Relaxed surfaces of Hf3C2Au2 (R-3m)

Miller indices refer to the conventional cell with roughly a = 3.3 Å, c = 34.9 Å. A slab's termination, or an adsorbate's site, needn't be the most stable one. Unless it was free, the lattice is the bulk crystal's, which may come from another functional.

A (0001) slab with H added as an adsorbate (Au6C6HHf9), relaxed in r2SCAN with the first 12 atoms held:
22
Lattice="0 5.7551 0 -4.984 2.8775 0 0 0 24.3306" pbc="T T F"
Au 0 0 6.3
Au -1.661 2.878 6.3
Au -3.323 5.755 6.3
Hf -3.323 1.918 8.384
Hf 0 1.918 8.384
Hf -1.661 4.796 8.384
C -1.661 0.959 9.53
C -3.323 3.837 9.53
C 0 3.837 9.53
Hf 0 0 10.915
Hf -1.661 2.878 10.915
Hf -3.323 5.755 10.915
C -3.315 1.914 12.298
C 0 1.928 12.298
C -1.67 4.791 12.298
Hf -1.629 0.941 13.469
Hf -3.356 3.818 13.47
Hf 0 3.875 13.47
Au -1.662 2.877 15.54
Au -3.323 5.756 15.54
Au -4.973 2.871 15.646
H -4.955 2.861 17.311

A (0001) slab with H added as an adsorbate (Au6C6HHf9), relaxed in r2SCAN with the first 12 atoms held:
22
Lattice="0 5.7551 0 -4.984 2.8775 0 0 0 24.3306" pbc="T T F"
Au 0 0 6.3
Au -1.661 2.878 6.3
Au -3.323 5.755 6.3
Hf -3.323 1.918 8.384
Hf 0 1.918 8.384
Hf -1.661 4.796 8.384
C -1.661 0.959 9.53
C -3.323 3.837 9.53
C 0 3.837 9.53
Hf 0 0 10.915
Hf -1.661 2.878 10.915
Hf -3.323 5.755 10.915
C -0.008 1.923 12.301
C -1.654 4.8 12.301
C -3.323 7.665 12.301
Hf -3.323 3.837 13.43
Hf -1.661 0.959 13.489
Hf 0 3.837 13.489
Au -4.845 2.958 15.562
Au -1.8 2.958 15.562
Au -3.323 5.594 15.562
H -3.323 3.837 16.639

A (0001) slab with OH added as an adsorbate (Au6C6HHf9O), relaxed in r2SCAN with the first 12 atoms held:
23
Lattice="0 5.7551 0 -4.984 2.8775 0 0 0 24.3306" pbc="T T F"
Au 0 0 6.3
Au -1.661 2.878 6.3
Au -3.323 5.755 6.3
Hf -3.323 1.918 8.384
Hf 0 1.918 8.384
Hf -1.661 4.796 8.384
C -1.661 0.959 9.53
C -3.323 3.837 9.53
C 0 3.837 9.53
Hf 0 0 10.915
Hf -1.661 2.878 10.915
Hf -3.323 5.755 10.915
C -3.323 1.918 12.311
C 0 1.918 12.297
C -1.661 4.796 12.297
Hf -1.643 0.948 13.468
Hf -0.019 3.826 13.468
Hf -3.323 3.858 13.468
Au -4.944 2.854 15.532
Au -1.702 2.854 15.532
Au -3.323 5.801 15.532
O -3.323 1.918 17.047
H -3.323 1.918 18.011

A (0001) slab with OH added as an adsorbate (Au6C6HHf9O), relaxed in r2SCAN with the first 12 atoms held:
23
Lattice="0 5.7551 0 -4.984 2.8775 0 0 0 24.3306" pbc="T T F"
Au 0 0 6.3
Au -1.661 2.878 6.3
Au -3.323 5.755 6.3
Hf -3.323 1.918 8.384
Hf 0 1.918 8.384
Hf -1.661 4.796 8.384
C -1.661 0.959 9.53
C -3.323 3.837 9.53
C 0 3.837 9.53
Hf 0 0 10.915
Hf -1.661 2.878 10.915
Hf -3.323 5.755 10.915
C -3.32 1.917 12.298
C -4.981 4.795 12.298
C -1.666 4.798 12.311
Hf -0.007 3.841 13.433
Hf -1.642 0.985 13.486
Hf -3.336 3.807 13.486
Au -1.599 2.961 15.55
Au -0.042 5.659 15.55
Au -3.343 5.767 15.512
O -0.763 4.278 17.221
H -1.361 4.623 17.893

A (0001) slab with OH added as an adsorbate (Au6C6HHf9O), relaxed in r2SCAN with the first 12 atoms held:
23
Lattice="0 5.7551 0 -4.984 2.8775 0 0 0 24.3306" pbc="T T F"
Au 0 0 6.3
Au -1.661 2.878 6.3
Au -3.323 5.755 6.3
Hf -3.323 1.918 8.384
Hf 0 1.918 8.384
Hf -1.661 4.796 8.384
C -1.661 0.959 9.53
C -3.323 3.837 9.53
C 0 3.837 9.53
Hf 0 0 10.915
Hf -1.661 2.878 10.915
Hf -3.323 5.755 10.915
C -3.32 1.92 12.303
C 0 1.916 12.303
C -1.664 4.797 12.303
Hf 0 3.837 13.421
Hf -1.661 0.959 13.492
Hf -3.323 3.837 13.492
Au -1.582 2.923 15.539
Au 0 5.663 15.539
Au -3.402 5.801 15.539
O 0 3.839 17.124
H 0 3.842 18.088

A (0001) slab with OH added as an adsorbate (Au6C6HHf9O), relaxed in r2SCAN with the first 12 atoms held:
23
Lattice="0 5.7551 0 -4.984 2.8775 0 0 0 24.3306" pbc="T T F"
Au 0 0 6.3
Au -1.661 2.878 6.3
Au -3.323 5.755 6.3
Hf -3.323 1.918 8.384
Hf 0 1.918 8.384
Hf -1.661 4.796 8.384
C -1.661 0.959 9.53
C -3.323 3.837 9.53
C 0 3.837 9.53
Hf 0 0 10.915
Hf -1.661 2.878 10.915
Hf -3.323 5.755 10.915
C -3.321 1.917 12.303
C 0 1.921 12.303
C -1.663 4.795 12.303
Hf -1.629 0.941 13.469
Hf -3.355 3.818 13.469
Hf 0 3.874 13.469
Au 0 0 15.539
Au -1.661 2.878 15.531
Au -3.323 5.755 15.531
O 0 0 17.573
H 0 0 18.529
